Relaxed surfaces of Gd2SiO5 (Pnma)

Miller indices refer to the conventional cell with roughly a = 10.2 Å, b = 3.7 Å, c = 10.8 Å. A slab's termination, or an adsorbate's site, needn't be the most stable one. Unless it was free, the lattice is the bulk crystal's, which may come from another functional.

A (210) slab (32 Gd, 80 O and 16 Si atoms, net moment 56 μB), relaxed in r2SCAN:
128
Lattice="10.7591 0 0 0 12.7044 0 0 0 26.2427" pbc="T T F"
O 9.337 5.398 7.544
O 2.673 5.545 7.532
O 6.801 11.751 7.544
O 2.706 11.897 7.531
O 7.548 1.833 7.887
O 5.553 5.291 7.914
O 8.587 8.184 7.888
O 10.584 11.64 7.908
O 1.038 2.3 7.982
O 4.341 8.651 7.983
Si 6.884 0.444 8.424
Gd 0.584 4.496 8.44
Si 4 5.039 8.381
Si 9.253 6.795 8.424
Gd 4.794 10.848 8.44
Si 1.377 11.391 8.378
Gd 2.917 1.35 8.545
Gd 2.462 7.702 8.546
Gd 10.007 1.205 8.683
Gd 7.591 4.058 8.734
Gd 6.135 7.559 8.68
Gd 8.546 10.412 8.734
O 3.737 3.514 8.918
O 1.642 9.867 8.918
O 5.301 0.529 8.969
O 0.077 6.882 8.968
O 9.585 3.345 9.428
O 8.02 6.283 9.447
O 6.553 9.698 9.429
O 8.118 12.636 9.447
O 3.823 6.02 9.695
O 1.548 12.376 9.69
O 1.094 4.735 10.672
O 4.282 11.088 10.671
O 2.687 1.707 10.775
O 2.692 8.061 10.775
O 10.56 1.24 10.916
O 5.577 7.591 10.912
O 6.808 1.709 10.967
O 7.221 4.325 11.026
O 9.33 8.061 10.966
O 8.919 10.678 11.025
Gd 3.25 4.13 11.241
Gd 2.126 10.484 11.239
Gd 4.888 0.627 11.443
Gd 0.491 6.979 11.443
Si 1.328 1.155 11.567
Si 4.05 7.505 11.565
Gd 8.385 0.249 11.731
Gd 10.046 3.557 11.73
Gd 7.752 6.601 11.731
Gd 6.09 9.908 11.73
Si 6.765 3.083 12.008
Si 9.372 9.435 12.007
O 5.057 2.881 12.098
O 0.321 9.234 12.098
O 3.737 6.132 12.345
O 1.641 12.485 12.345
O 9.675 5.677 12.482
O 6.462 12.029 12.482
O 1.148 2.384 12.66
O 8.224 2.472 12.711
O 4.233 8.732 12.661
O 7.912 8.824 12.708
O 2.847 3.88 13.538
O 2.534 10.232 13.535
O 6.525 3.971 13.585
O 9.61 10.321 13.585
O 4.296 0.676 13.764
O 1.083 7.027 13.764
O 9.117 0.22 13.901
O 7.021 6.573 13.901
O 10.438 3.47 14.148
O 5.7 9.823 14.148
Si 1.387 3.27 14.239
Si 3.992 9.621 14.238
Gd 4.667 2.795 14.517
Gd 3.006 6.103 14.515
Gd 0.712 9.147 14.517
Gd 2.373 12.456 14.515
Si 6.708 5.198 14.68
Si 9.43 11.549 14.679
Gd 10.267 5.725 14.803
Gd 5.871 12.077 14.803
Gd 8.632 2.221 15.006
Gd 7.507 8.574 15.005
O 1.84 2.027 15.221
O 3.537 8.38 15.22
O 1.428 4.643 15.281
O 5.181 5.113 15.333
O 3.95 10.995 15.28
O 0.198 11.464 15.331
O 8.067 4.644 15.47
O 8.071 10.997 15.471
O 6.476 1.616 15.575
O 9.664 7.969 15.574
O 9.209 0.328 16.556
O 6.934 6.684 16.552
O 2.64 0.069 16.799
O 4.205 3.007 16.818
O 2.738 6.422 16.799
O 1.173 9.36 16.818
O 9.116 2.837 17.327
O 10.681 5.822 17.278
O 7.022 9.19 17.327
O 5.457 12.175 17.277
Gd 2.212 2.294 17.513
Gd 3.166 8.647 17.512
Gd 4.624 5.146 17.566
Gd 0.75 11.5 17.563
Gd 8.297 5.003 17.7
Gd 7.841 11.355 17.7
Gd 5.964 1.856 17.806
Si 1.505 5.909 17.823
Gd 10.174 8.209 17.806
Si 3.874 12.261 17.823
Si 9.38 1.314 17.868
Si 6.758 7.666 17.866
O 0.174 1.064 18.337
O 6.418 4.053 18.263
O 5.206 7.414 18.333
O 9.719 10.405 18.264
O 2.17 4.52 18.359
O 3.21 10.872 18.359
O 8.052 0.808 18.715
O 3.958 0.954 18.702
O 8.086 7.16 18.715
O 1.422 7.306 18.702
